Relaxed structures from a DFT study of an N vacancy near the interface of Si3N4 on Si(001)

They can include metastable forms and reference structures, such as a clean host or a free molecule. Learned potentials proposed many of the starting structures, and made any amorphous part.

A periodic cell (H18N71Si163, charge -1), relaxed in r2SCAN:
252
Lattice="11.5491 0 0 0 11.5491 0 0.5542 0.4135 28.1478" pbc="T T T"
N 6.989 3.457 0.046
N 7.238 6.003 0.032
Si 6.625 8.886 0.041
N 6.606 10.587 0.125
N 0.02 5.085 0.182
N 4.156 3.975 0.399
H 0.333 6.011 0.446
N 4.188 0.191 0.556
H 7.664 6.58 0.727
Si 9.726 0.489 0.791
Si 10.036 4.578 0.97
Si 9.756 8.457 0.963
Si 2.598 3.49 1.092
Si 5.753 3.799 1.179
Si 2.576 11.527 1.227
Si 2.855 7.717 1.345
Si 5.68 11.382 1.395
Si 5.247 7.814 1.569
Si 10.005 2.381 2.243
Si 2.194 5.649 2.357
Si 9.823 6.386 2.389
Si 5.907 5.773 2.531
Si 9.642 10.209 2.466
Si 6.033 1.899 2.55
Si 2.182 9.641 2.568
Si 2.322 1.833 2.669
Si 5.736 9.667 2.933
Si 8.066 2.139 3.73
Si 0.231 6.038 3.704
Si 0.249 2.123 3.783
Si 7.909 6.036 3.773
Si 0.113 9.874 3.76
Si 4.004 5.764 3.923
Si 4.188 1.92 4.037
Si 7.848 9.839 3.951
Si 3.856 9.729 4.218
Si 0.209 4.087 5.107
Si 7.947 4.062 5.115
Si 0.197 7.915 5.139
Si 0.206 0.209 5.195
Si 7.911 0.258 5.23
Si 7.877 7.875 5.239
Si 4.068 3.904 5.309
Si 3.969 7.7 5.331
Si 4.025 0.119 5.488
Si 9.848 4.045 6.512
Si 9.834 7.85 6.549
Si 9.835 0.17 6.594
Si 2.081 4.012 6.567
Si 6.04 4.02 6.564
Si 2.04 7.843 6.624
Si 5.953 7.834 6.603
Si 2.038 0.185 6.697
Si 6.029 0.173 6.686
Si 9.825 2.14 7.915
Si 9.826 5.938 7.932
Si 9.824 9.76 7.949
Si 2.049 2.139 7.991
Si 5.989 2.136 7.982
Si 2.067 5.919 7.959
Si 5.978 5.923 7.96
Si 5.984 9.747 7.981
Si 2.086 9.757 7.989
Si 4.018 2.145 9.296
Si 7.92 2.14 9.318
Si 4.018 5.948 9.288
Si 7.898 5.94 9.312
Si 11.721 5.921 9.337
Si 7.899 9.733 9.34
Si 4.033 9.763 9.317
Si 11.694 2.14 9.352
Si 11.727 9.737 9.357
Si 4.021 0.178 10.599
Si 7.895 0.176 10.606
Si 11.716 0.167 10.631
Si 4.001 4.061 10.682
Si 7.883 4.058 10.715
Si 11.718 4.052 10.744
Si 4.018 7.835 10.705
Si 7.877 7.812 10.74
Si 11.73 7.806 10.748
Si 5.951 0.218 11.925
Si 2.104 0.198 11.959
Si 5.914 4.077 12.045
Si 9.798 11.664 11.971
Si 2.112 4.072 12.099
Si 9.798 4.063 12.094
Si 2.119 7.822 12.125
Si 5.92 7.821 12.103
Si 9.798 7.775 12.111
Si 5.876 2.12 13.317
Si 9.801 2.051 13.271
Si 2.069 9.85 13.33
Si 5.967 9.865 13.279
Si 2.14 2.095 13.356
Si 9.79 9.751 13.357
Si 2.136 5.922 13.605
Si 5.875 5.904 13.563
Si 9.797 5.909 13.597
Si 7.847 2.012 14.531
Si 11.721 2.021 14.598
Si 4.036 10.015 14.577
Si 7.852 9.731 14.676
Si 11.703 9.781 14.714
Si 4.016 2.185 14.796
Si 7.802 5.834 14.922
Si 11.756 5.921 14.99
Si 4.017 5.917 15.121
Si 7.837 11.71 15.924
Si 4.101 8.214 15.979
Si 11.631 11.725 16.028
Si 3.996 0.273 16.135
Si 7.851 3.731 16.081
Si 11.701 3.788 16.102
Si 7.752 7.857 16.142
Si 11.828 7.98 16.241
Si 3.974 3.793 16.583
H 9.602 9.798 17.09
Si 9.668 0.683 17.284
Si 9.782 3.152 17.289
Si 9.724 8.312 17.285
Si 2.338 8.68 17.404
Si 6.015 11.682 17.389
Si 1.974 11.788 17.42
Si 5.889 8.512 17.467
Si 6.153 3.191 17.642
Si 1.777 3.305 17.748
N 6.061 10.113 18.182
N 2.095 10.245 18.272
N 6.267 1.527 18.454
N 1.602 1.641 18.505
N 2.738 7.422 18.545
N 5.627 7.35 18.733
H 6.351 6.638 18.8
N 9.787 3.983 18.882
N 6.628 4.304 18.942
H 11.551 7.162 18.884
H 6.794 10.081 18.902
N 1.297 4.514 18.954
N 3.983 5.08 19.426
Si 4.146 6.816 19.402
N 11.104 9.909 19.424
Si 9.905 11.177 19.405
Si 1.317 7.314 19.533
Si 9.79 8.735 19.581
Si 8.202 4.031 19.674
Si 11.296 4.246 19.795
Si 1.214 10.149 19.8
Si 0.763 1.375 20.084
N 8.719 10.096 20.105
N 10.649 0.882 20.241
Si 6.409 1.656 20.22
Si 5.339 4.279 20.176
Si 2.44 4.878 20.273
H 10.027 1.653 20.458
N 1.576 8.715 20.543
N 7.832 2.573 20.61
N 5.099 2.681 20.696
N 0.488 2.935 20.705
N 1.708 6.32 20.815
N 1.568 11.529 20.821
N 9.27 7.771 20.935
H 3.99 10.273 20.882
H 6.127 8.653 21.018
N 8.355 5.006 21.082
N 4.118 7.173 21.166
N 10.895 5.075 21.299
N 5.971 0.528 21.494
Si 2.54 7.718 21.524
N 5.749 5.105 21.628
H 6.497 5.783 21.562
Si 8.34 9.225 21.589
Si 9.507 6.169 21.666
N 6.613 9.198 21.729
N 3.071 4.369 21.812
N 3.969 10.392 21.897
Si 8.303 3.536 22.001
Si 4.862 1.766 22.15
Si 11.229 3.509 22.096
Si 4.263 5.707 22.197
Si 2.635 11.477 22.249
Si 5.69 10.543 22.304
N 3.138 1.585 22.358
N 9.785 2.759 22.437
H 11.499 8.486 22.356
H 11.029 11.601 22.812
Si 2.478 3.119 22.866
N 11.239 7.809 23.064
N 2.357 8.09 23.101
N 8.979 9.56 23.205
N 0.796 3.101 23.282
N 8.972 6.525 23.335
N 7.959 3.786 23.696
N 5.431 1.961 23.796
Si 9.754 8.075 23.835
N 2.102 10.864 23.829
N 10.899 11.549 23.822
N 8.228 0.948 23.878
N 4.242 5.956 23.889
Si 9.094 2.444 23.98
Si 1.087 7.404 23.955
N 6.07 10.76 24.013
N 1.392 5.777 24.153
Si 9.242 11.088 24.183
Si 7.923 5.441 24.267
H 4.372 7.837 24.326
Si 2.653 9.25 24.309
Si 6.595 0.834 24.447
N 3.109 3.531 24.378
Si 2.893 5.219 24.748
H 0.651 5.282 24.664
N 4.282 8.787 24.687
Si 5.67 5.554 24.822
Si 0.801 11.6 24.789
Si 11.92 2.851 24.921
Si 4.481 2.753 25.046
N 10.234 2.55 25.175
N 1.396 8.448 25.314
Si 5.587 9.668 25.293
N 10.133 8.409 25.528
N 1.267 1.558 25.551
N 5.31 4.083 25.702
N 8.815 10.803 25.85
N 8.22 5.789 25.91
N 11.86 4.173 26.005
N 11.905 10.746 26.15
N 6.588 0.973 26.187
N 3.938 1.671 26.279
N 7.091 8.688 26.296
Si 11.674 9.065 26.252
N 5.494 6.432 26.391
Si 8.854 9.186 26.363
N 2.927 5.377 26.476
N 4.826 10.502 26.545
Si 10.268 3.48 26.65
Si 7.093 6.876 26.705
Si 2.326 1.742 26.931
Si 5.053 0.585 26.982
Si 4.595 5.051 26.969
H 4.118 9.961 27.025
Si 8.019 11.904 27.024
Si 1.482 4.633 27.158
Si 8.69 4.979 27.497
H 10.96 2.839 27.807
Si 12.015 11.098 27.83
N 9.051 1.335 27.859
N 2.161 3.223 27.903
N 11.636 9.266 28.022
N 2.054 11.909 27.995
H 7.82 2.887 28.123
H 3.031 8.29 28.056
N 8.9 8.96 28.064

A periodic cell (H18N71Si163, charge -1), relaxed in r2SCAN:
252
Lattice="11.5491 0 0 0 11.5491 0 0.5542 0.4135 28.1478" pbc="T T T"
N 6.868 3.617 0.073
N 11.444 5.057 0.08
N 6.703 10.808 0.16
H 7.862 6.888 0.34
H 0.197 5.983 0.356
N 4.182 0.213 0.542
N 4.063 3.922 0.477
Si 9.76 0.457 0.732
Si 9.935 4.569 0.918
Si 9.896 8.402 0.95
Si 7.55 9.617 1.022
Si 2.495 3.448 1.127
Si 2.576 11.492 1.21
Si 5.649 3.824 1.267
Si 2.721 7.655 1.331
Si 5.093 7.749 1.317
Si 5.659 11.473 1.401
Si 9.956 2.353 2.193
Si 2.098 5.613 2.375
Si 9.801 6.348 2.383
Si 5.824 5.846 2.515
Si 9.539 10.131 2.479
Si 5.975 1.937 2.613
Si 2.148 9.608 2.55
Si 2.274 1.782 2.681
Si 5.818 9.574 2.763
Si 8.036 2.142 3.733
Si 0.179 6.016 3.735
Si 7.854 6.066 3.748
Si 0.2 2.13 3.769
Si 0.104 9.88 3.767
Si 3.941 5.751 3.909
Si 4.128 1.928 4.068
Si 3.896 9.69 4.109
Si 7.807 9.822 4.063
Si 0.174 4.074 5.127
Si 7.922 4.081 5.1
Si 0.177 7.919 5.14
Si 0.172 0.213 5.193
Si 7.897 0.268 5.277
Si 4.029 3.913 5.324
Si 3.952 7.698 5.296
Si 7.863 7.851 5.293
Si 4.027 11.615 5.44
Si 9.815 4.043 6.52
Si 9.827 0.175 6.617
Si 2.052 4.011 6.584
Si 6.016 4.019 6.561
Si 2.032 7.841 6.606
Si 5.919 7.816 6.608
Si 9.831 7.837 6.57
Si 2.04 0.176 6.663
Si 5.999 0.177 6.693
Si 9.815 2.141 7.929
Si 9.824 5.93 7.948
Si 2.049 2.122 7.986
Si 5.967 2.137 7.987
Si 2.057 5.925 7.961
Si 5.959 5.914 7.969
Si 5.97 9.742 7.975
Si 2.07 9.756 7.972
Si 9.812 9.755 7.956
Si 4.006 2.148 9.308
Si 7.906 2.135 9.32
Si 4.004 5.94 9.298
Si 7.888 5.937 9.314
Si 11.72 5.919 9.347
Si 7.885 9.729 9.341
Si 4.019 9.764 9.309
Si 11.696 2.136 9.354
Si 11.721 9.735 9.355
Si 4.018 0.174 10.601
Si 7.891 0.171 10.61
Si 11.717 0.163 10.632
Si 11.727 4.047 10.748
Si 3.995 4.059 10.696
Si 7.881 4.055 10.718
Si 4.013 7.836 10.703
Si 7.873 7.809 10.743
Si 11.728 7.807 10.751
Si 5.95 0.212 11.931
Si 2.105 0.195 11.964
Si 9.801 11.662 11.973
Si 2.112 4.071 12.113
Si 5.915 4.075 12.05
Si 9.803 4.062 12.092
Si 2.118 7.822 12.128
Si 5.918 7.82 12.104
Si 9.798 7.776 12.113
Si 5.884 2.118 13.322
Si 9.814 2.051 13.272
Si 2.072 9.846 13.337
Si 5.975 9.86 13.285
Si 2.148 2.091 13.362
Si 9.798 9.749 13.363
Si 2.141 5.926 13.612
Si 5.882 5.905 13.567
Si 9.805 5.909 13.598
Si 7.86 2.012 14.531
Si 11.733 2.017 14.606
Si 4.044 10.01 14.579
Si 7.863 9.728 14.683
Si 11.709 9.774 14.727
Si 4.026 2.186 14.8
Si 7.814 5.837 14.925
Si 11.764 5.923 14.998
Si 4.027 5.922 15.125
Si 7.853 11.712 15.925
Si 4.118 8.216 15.99
Si 11.642 11.721 16.037
Si 4.008 0.27 16.13
Si 7.878 3.732 16.08
Si 11.73 3.789 16.107
Si 7.774 7.857 16.154
Si 11.842 7.976 16.261
Si 3.997 3.805 16.58
H 9.611 9.782 17.137
Si 9.68 0.673 17.297
Si 9.813 3.151 17.29
Si 9.741 8.295 17.32
Si 2.361 8.682 17.42
Si 6.026 11.692 17.381
Si 1.993 11.789 17.419
Si 5.911 8.523 17.475
Si 6.174 3.211 17.635
Si 1.816 3.319 17.755
N 6.076 10.128 18.182
N 2.111 10.249 18.281
N 6.268 1.544 18.438
N 1.64 1.647 18.495
N 2.778 7.438 18.57
H 6.385 6.662 18.812
N 5.665 7.378 18.757
N 9.831 4.002 18.874
N 6.662 4.329 18.928
H 11.591 7.161 18.91
H 6.803 10.097 18.908
N 1.353 4.534 18.966
N 4.031 5.106 19.439
Si 4.189 6.838 19.431
N 11.13 9.886 19.449
Si 9.929 11.153 19.415
Si 8.24 4.051 19.649
Si 1.358 7.32 19.558
Si 9.817 8.708 19.626
Si 11.342 4.263 19.791
Si 1.24 10.148 19.816
Si 0.796 1.376 20.067
N 8.75 10.073 20.134
N 10.683 0.879 20.212
Si 6.421 1.671 20.199
Si 5.388 4.307 20.181
Si 2.5 4.897 20.296
H 10.06 1.653 20.416
N 7.854 2.579 20.561
N 1.617 8.722 20.565
N 5.129 2.71 20.692
N 0.53 2.936 20.679
N 1.754 6.327 20.84
N 1.593 11.538 20.825
H 3.989 10.284 20.877
N 9.284 7.746 20.987
H 6.138 8.662 21.018
N 8.404 5.005 21.072
N 4.166 7.188 21.203
N 10.938 5.068 21.316
N 5.986 0.546 21.477
N 5.824 5.13 21.627
H 6.59 5.786 21.562
Si 2.583 7.725 21.55
Si 8.349 9.204 21.612
Si 9.543 6.144 21.722
N 6.622 9.207 21.73
N 3.15 4.4 21.842
N 3.981 10.403 21.892
Si 8.331 3.524 21.952
Si 4.894 1.79 22.143
Si 11.268 3.486 22.069
N 9.817 2.721 22.348
Si 4.366 5.734 22.251
Si 5.7 10.561 22.293
Si 2.655 11.488 22.256
N 3.174 1.596 22.362
H 11.47 8.468 22.416
H 11.017 11.583 22.809
Si 2.541 3.139 22.867
N 11.226 7.76 23.103
N 2.376 8.104 23.12
N 0.851 3.084 23.245
N 8.987 9.512 23.223
N 9.009 6.437 23.437
N 7.978 3.711 23.639
N 8.241 0.905 23.831
N 5.465 2.008 23.789
N 2.097 10.863 23.831
N 10.883 11.536 23.818
Si 9.12 2.369 23.869
Si 9.74 8.029 23.898
N 4.431 5.955 23.964
Si 1.109 7.398 23.961
N 6.058 10.796 23.987
N 1.523 5.79 24.113
Si 9.226 11.037 24.18
H 4.395 7.882 24.34
Si 2.657 9.259 24.334
Si 6.603 0.847 24.419
N 3.158 3.552 24.39
Si 8.124 5.253 24.444
H 0.79 5.215 24.522
N 4.278 8.818 24.727
Si 3.006 5.24 24.765
Si 0.782 11.56 24.787
Si 11.975 2.79 24.864
N 10.265 2.6 25.043
Si 5.829 5.579 25.036
Si 4.528 2.777 25.061
N 1.36 8.452 25.314
Si 5.634 9.686 25.284
N 1.278 1.516 25.54
N 10.044 8.391 25.59
N 5.335 4.087 25.798
N 8.751 10.79 25.823
N 11.926 4.158 25.902
N 8.954 4.936 25.974
N 6.972 8.698 26.036
N 6.604 1.036 26.158
Si 10.243 3.838 26.197
N 11.844 10.733 26.153
N 3.948 1.704 26.285
Si 11.617 9.045 26.25
Si 8.654 9.168 26.361
N 2.922 5.355 26.503
N 4.846 10.55 26.519
N 5.482 6.396 26.567
Si 2.333 1.724 26.917
Si 8.058 0.428 26.955
Si 5.073 0.608 26.964
H 4.149 10.011 27.015
Si 1.464 4.614 27.134
Si 4.557 5.012 27.057
Si 6.471 7.558 27.296
H 10.195 3.357 27.574
N 9.203 1.347 27.726
Si 8.546 5.198 27.676
Si 12.055 11.047 27.829
N 2.083 3.195 27.9
N 7.872 6.731 27.861
N 11.758 9.219 28.026
N 2.072 11.884 27.966
H 7.72 3.067 28.055
H 2.838 8.214 28.06
N 9.023 9.114 28.054

A periodic cell (H18N71Si163, net moment 1 μB), relaxed in r2SCAN:
252
Lattice="11.5491 0 0 0 11.5491 0 0.5542 0.4135 28.1478" pbc="T T T"
H 7.247 2.565 0.035
N 6.913 3.535 0.103
N 11.459 5.089 0.061
H 7.877 6.886 0.081
Si 6.569 8.992 0.071
N 6.564 10.68 0.139
H 0.202 6.027 0.307
N 4.091 3.978 0.429
N 4.163 0.252 0.576
Si 9.726 0.483 0.794
Si 9.978 4.601 0.943
Si 9.732 8.498 0.991
Si 2.523 3.506 1.103
Si 5.661 3.827 1.242
Si 2.554 11.553 1.241
Si 2.827 7.754 1.334
Si 5.649 11.452 1.424
Si 5.22 7.863 1.562
Si 9.989 2.403 2.197
Si 2.151 5.688 2.34
Si 9.79 6.41 2.371
Si 5.895 5.837 2.523
Si 9.644 10.238 2.495
Si 5.993 1.944 2.6
Si 2.17 9.668 2.578
Si 2.285 1.856 2.682
Si 5.721 9.711 2.94
Si 8.053 2.187 3.718
Si 0.202 6.073 3.698
Si 0.216 2.177 3.774
Si 7.891 6.068 3.771
Si 0.109 9.905 3.774
Si 3.976 5.794 3.898
Si 7.833 9.871 3.957
Si 4.143 1.953 4.064
Si 3.842 9.755 4.227
Si 0.189 4.127 5.109
Si 7.937 4.097 5.117
Si 0.175 7.943 5.142
Si 0.175 0.251 5.189
Si 7.901 0.295 5.225
Si 7.862 7.904 5.24
Si 4.049 3.947 5.309
Si 3.952 7.721 5.325
Si 4.002 0.142 5.499
Si 9.833 4.075 6.517
Si 9.817 0.199 6.598
Si 2.064 4.047 6.567
Si 6.025 4.046 6.562
Si 2.023 7.862 6.618
Si 5.937 7.853 6.599
Si 9.816 7.875 6.553
Si 2.012 0.22 6.695
Si 6.016 0.205 6.683
Si 9.813 2.167 7.918
Si 9.813 5.964 7.937
Si 9.809 9.785 7.949
Si 2.037 2.169 7.991
Si 5.977 2.162 7.982
Si 2.053 5.946 7.963
Si 5.969 5.946 7.96
Si 2.065 9.782 7.978
Si 5.973 9.771 7.971
Si 4.007 2.166 9.297
Si 7.909 2.161 9.318
Si 11.71 5.942 9.339
Si 4.007 5.966 9.287
Si 7.887 5.959 9.313
Si 4.019 9.785 9.304
Si 7.885 9.751 9.337
Si 11.684 2.162 9.352
Si 11.714 9.755 9.353
Si 4.013 0.194 10.595
Si 7.888 0.192 10.603
Si 11.711 0.184 10.626
Si 3.994 4.08 10.683
Si 7.877 4.076 10.717
Si 11.711 4.071 10.745
Si 7.87 7.83 10.739
Si 11.722 7.826 10.747
Si 4.011 7.856 10.698
Si 5.945 0.227 11.922
Si 2.098 0.208 11.956
Si 5.909 4.09 12.044
Si 9.795 11.675 11.966
Si 2.105 4.085 12.099
Si 9.793 4.076 12.093
Si 2.113 7.836 12.12
Si 5.914 7.834 12.098
Si 9.792 7.788 12.108
Si 5.876 2.13 13.314
Si 9.803 2.061 13.265
Si 2.063 9.858 13.33
Si 5.968 9.873 13.277
Si 2.138 2.104 13.352
Si 9.79 9.761 13.354
Si 2.132 5.936 13.603
Si 5.874 5.917 13.559
Si 9.796 5.922 13.594
Si 7.851 2.016 14.523
Si 11.721 2.022 14.596
Si 4.035 10.018 14.569
Si 7.856 9.734 14.674
Si 11.698 9.781 14.719
Si 4.016 2.19 14.79
Si 7.803 5.843 14.919
Si 11.754 5.928 14.99
Si 4.017 5.926 15.115
Si 7.843 11.714 15.918
Si 4.104 8.22 15.976
Si 11.631 11.726 16.029
Si 3.998 0.273 16.121
Si 7.867 3.736 16.07
Si 11.713 3.791 16.096
Si 7.76 7.862 16.145
Si 11.824 7.98 16.253
Si 3.984 3.803 16.569
H 9.589 9.785 17.144
Si 9.668 0.673 17.292
Si 9.797 3.15 17.283
Si 9.723 8.297 17.317
Si 2.343 8.678 17.404
Si 6.015 11.686 17.372
Si 1.983 11.785 17.409
Si 5.895 8.521 17.462
Si 6.164 3.202 17.621
Si 1.798 3.313 17.736
N 6.062 10.123 18.175
N 2.097 10.244 18.271
N 6.265 1.535 18.432
N 1.628 1.643 18.487
N 2.756 7.431 18.554
N 5.648 7.365 18.736
H 6.365 6.646 18.784
N 9.811 3.998 18.87
N 6.647 4.317 18.92
N 1.326 4.529 18.945
H 11.569 7.162 18.905
H 6.793 10.091 18.897
N 4.01 5.091 19.421
Si 4.169 6.826 19.403
N 11.116 9.878 19.447
Si 9.918 11.149 19.412
Si 1.34 7.316 19.545
Si 8.222 4.045 19.646
Si 9.804 8.703 19.627
Si 11.322 4.256 19.779
Si 1.228 10.139 19.803
Si 0.786 1.37 20.055
N 8.742 10.072 20.148
N 10.675 0.871 20.213
Si 6.416 1.659 20.19
Si 5.367 4.284 20.157
Si 2.471 4.883 20.267
H 10.052 1.647 20.41
N 7.839 2.575 20.564
N 1.604 8.715 20.561
N 5.114 2.687 20.68
N 0.517 2.931 20.667
N 1.735 6.317 20.825
N 1.584 11.527 20.815
H 3.991 10.238 20.877
N 9.28 7.746 21.002
H 6.135 8.641 21.045
N 8.383 5.002 21.073
N 4.148 7.173 21.177
N 10.922 5.059 21.311
N 5.988 0.532 21.48
H 6.557 5.767 21.541
Si 2.568 7.711 21.535
N 5.798 5.101 21.609
Si 8.346 9.203 21.622
Si 9.529 6.133 21.716
N 3.116 4.371 21.807
N 6.618 9.192 21.754
N 3.98 10.382 21.889
Si 8.317 3.519 21.954
Si 4.886 1.772 22.132
Si 11.252 3.474 22.056
Si 4.324 5.703 22.192
Si 2.65 11.469 22.234
N 9.804 2.707 22.343
Si 5.694 10.551 22.29
N 3.168 1.573 22.352
H 11.476 8.482 22.405
Si 2.519 3.113 22.836
H 11.041 11.557 22.807
N 11.232 7.791 23.108
N 2.38 8.081 23.116
N 0.834 3.058 23.23
N 8.97 9.516 23.256
N 9.019 6.437 23.442
N 7.989 3.709 23.648
N 8.233 0.896 23.841
N 5.447 1.984 23.788
N 2.109 10.844 23.821
N 10.903 11.523 23.817
Si 9.117 2.366 23.867
N 4.368 5.916 23.897
Si 9.743 8.029 23.889
Si 1.104 7.388 23.956
N 6.041 10.792 24.005
N 1.474 5.769 24.087
Si 9.248 11.057 24.186
H 4.416 7.861 24.349
Si 2.656 9.239 24.322
Si 6.599 0.848 24.43
N 3.125 3.525 24.366
H 0.733 5.205 24.492
Si 8.114 5.271 24.458
Si 2.958 5.214 24.722
N 4.281 8.795 24.735
Si 0.81 11.553 24.781
Si 11.977 2.772 24.852
Si 5.766 5.461 24.885
N 10.27 2.548 25.045
Si 4.484 2.739 25.045
N 1.388 8.421 25.329
Si 5.541 9.759 25.303
N 1.284 1.509 25.542
N 10.092 8.395 25.589
N 5.315 4.036 25.766
N 11.918 4.135 25.902
N 8.848 10.857 25.873
N 8.957 4.881 25.979
N 6.585 0.992 26.174
Si 10.243 3.787 26.192
N 11.913 10.717 26.152
N 3.924 1.697 26.296
N 7 8.892 26.325
Si 11.666 9.041 26.274
N 5.452 6.398 26.393
Si 8.839 9.256 26.391
N 2.917 5.361 26.459
Si 6.943 7.117 26.474
N 4.753 10.57 26.548
Si 2.315 1.733 26.935
Si 8.015 0.41 27.032
Si 5.048 0.628 27.005
Si 4.559 5.025 26.991
H 4.012 10.051 26.998
Si 1.463 4.626 27.116
H 10.174 3.291 27.564
Si 8.599 5.091 27.703
N 7.814 6.6 27.835
Si 12.006 11.093 27.828
N 9.045 1.352 27.902
N 2.095 3.224 27.899
H 3.009 8.337 28.045
N 11.613 9.267 28.04
N 2.039 11.912 28.003
N 8.852 9.042 28.098
